Relaxed point defects in HfCuGe (I4/mmm)

Each is one defect in a periodic cell, named by the atoms that it adds and removes. Nearby atoms may have rearranged, and its site needn't be the most stable one. Unless it was free, the lattice is the bulk crystal's, which may come from another functional.

One Hf vacancy (Cu18Ge18Hf17), relaxed in PBEsol:
53
Lattice="5.6164 5.6164 6.6778 5.6164 -5.6164 6.6778 22.4657 0 13.3555" pbc="T T T"
Hf 3.761 0 2.268
Ge 7.488 0 5.001
Cu 7.51 -1.88 6.697
Cu 9.374 0 6.668
Cu 7.51 1.88 6.697
Ge 11.233 0 8.344
Ge 7.402 -3.831 8.374
Ge 7.496 0 8.364
Ge 7.402 3.831 8.374
Hf 9.354 -1.879 8.948
Hf 13.111 -1.879 8.948
Hf 9.354 1.879 8.948
Hf 13.111 1.879 8.948
Hf 11.233 -3.748 11.091
Hf 11.233 0 11.051
Hf 14.98 0 11.091
Hf 11.233 3.748 11.091
Ge 13.097 -1.864 11.689
Ge 16.849 -1.871 11.679
Ge 13.097 1.864 11.689
Ge 16.849 1.871 11.679
Cu 16.849 -3.758 13.345
Cu 16.849 3.758 13.345
Cu 14.97 -1.894 13.375
Cu 18.729 -1.894 13.375
Cu 13.155 0 13.361
Cu 16.849 0 13.362
Cu 20.544 0 13.361
Cu 14.97 1.894 13.375
Cu 18.729 1.894 13.375
Ge 16.849 -1.88 15.042
Ge 16.849 1.88 15.042
Ge 20.68 -1.785 15.052
Ge 20.68 1.785 15.052
Hf 22.466 -3.761 15.624
Hf 18.705 0 15.624
Hf 22.466 3.761 15.624
Hf 20.579 -1.887 17.779
Hf 24.353 -1.887 17.779
Hf 20.579 1.887 17.779
Hf 24.353 1.887 17.779
Ge 22.466 0 18.196
Ge 26.218 -3.753 18.367
Ge 26.211 0 18.357
Ge 26.218 3.753 18.367
Cu 28.082 -3.695 20.038
Cu 24.324 0 20.023
Cu 28.082 0 20.039
Cu 28.082 3.695 20.038
Cu 26.189 -1.88 20.053
Cu 26.189 1.88 20.053
Ge 26.202 0 21.72
Hf 29.951 0 24.447

One Cu vacancy (Cu17Ge18Hf18), relaxed in PBEsol:
53
Lattice="5.6164 5.6164 6.6778 5.6164 -5.6164 6.6778 22.4657 0 13.3555" pbc="T T T"
Hf 3.739 0.01 2.275
Ge 7.489 0.001 5.003
Cu 7.535 -1.868 6.678
Cu 5.616 -0.015 6.678
Cu 9.371 0.014 6.678
Cu 7.484 1.872 6.678
Cu 5.616 3.759 6.678
Ge 7.448 -3.744 8.31
Ge 7.489 0.001 8.352
Ge 11.233 -0.001 8.366
Ge 7.489 3.743 8.352
Hf 9.356 -1.882 8.952
Hf 13.11 -1.882 8.952
Hf 9.357 1.872 8.956
Hf 13.108 1.872 8.956
Hf 11.233 -3.744 11.085
Hf 11.233 0.004 11.096
Hf 14.972 0.01 11.081
Hf 11.233 3.74 11.096
Ge 13.105 -1.873 11.681
Ge 16.849 -1.871 11.667
Ge 13.064 1.872 11.723
Ge 16.849 1.872 11.675
Cu 16.849 -3.744 13.356
Cu 14.987 -1.887 13.356
Cu 18.712 -1.887 13.356
Cu 13.152 -0.004 13.356
Cu 16.849 -0.001 13.356
Cu 20.547 -0.004 13.356
Cu 14.979 1.872 13.356
Cu 18.72 1.872 13.356
Cu 16.849 3.746 13.356
Ge 16.849 -1.871 15.044
Ge 20.593 -1.873 15.03
Ge 16.849 1.872 15.036
Ge 20.634 1.872 14.988
Hf 22.466 -3.744 15.626
Hf 18.726 0.01 15.63
Hf 22.466 0.004 15.615
Hf 22.466 3.74 15.615
Hf 20.589 -1.882 17.759
Hf 24.343 -1.882 17.759
Hf 20.59 1.872 17.755
Hf 24.341 1.872 17.755
Ge 22.466 -0.001 18.345
Ge 26.251 -3.744 18.401
Ge 26.21 0.001 18.359
Ge 26.21 3.743 18.359
Cu 26.163 -1.868 20.033
Cu 24.328 0.014 20.033
Cu 26.215 1.872 20.033
Ge 26.21 0.001 21.708
Hf 29.959 0.01 24.436

One Ge vacancy (Cu18Ge17Hf18), relaxed in PBEsol:
53
Lattice="5.6164 5.6164 6.6778 5.6164 -5.6164 6.6778 22.4657 0 13.3555" pbc="T T T"
Hf 3.743 0 2.278
Ge 7.506 0 5.004
Cu 9.406 0 6.641
Cu 5.616 -3.742 6.665
Cu 7.488 -1.867 6.681
Cu 5.616 0 6.679
Cu 7.488 1.867 6.681
Cu 5.616 3.742 6.665
Ge 7.487 -3.746 8.344
Ge 11.233 0 8.329
Ge 7.487 3.746 8.344
Ge 7.489 0 8.365
Hf 9.359 -1.874 8.94
Hf 13.106 -1.874 8.94
Hf 9.359 1.874 8.94
Hf 13.106 1.874 8.94
Hf 11.233 -3.755 11.09
Hf 11.233 0 11.074
Hf 14.987 0 11.09
Hf 11.233 3.755 11.09
Ge 13.127 -1.895 11.664
Ge 16.849 -1.89 11.682
Ge 13.127 1.895 11.664
Ge 16.849 1.89 11.682
Cu 16.849 -3.79 13.319
Cu 13.107 0 13.342
Cu 20.591 0 13.342
Cu 16.849 3.79 13.319
Cu 14.982 -1.872 13.358
Cu 18.716 -1.872 13.358
Cu 16.849 0 13.357
Cu 14.982 1.872 13.358
Cu 18.716 1.872 13.358
Ge 16.849 -1.873 15.043
Ge 20.595 -1.871 15.022
Ge 16.849 1.873 15.043
Ge 20.595 1.871 15.022
Hf 22.466 -3.743 15.634
Hf 18.723 0 15.634
Hf 22.466 0 15.639
Hf 22.466 3.743 15.634
Hf 20.653 -1.813 17.755
Hf 24.278 -1.813 17.755
Hf 20.653 1.813 17.755
Hf 24.278 1.813 17.755
Ge 26.188 -3.722 18.342
Ge 26.188 3.722 18.342
Ge 26.192 0 18.359
Cu 26.211 -1.867 20.036
Cu 24.292 0 19.997
Cu 26.211 1.867 20.036
Ge 26.209 0 21.721
Hf 29.944 0 24.446
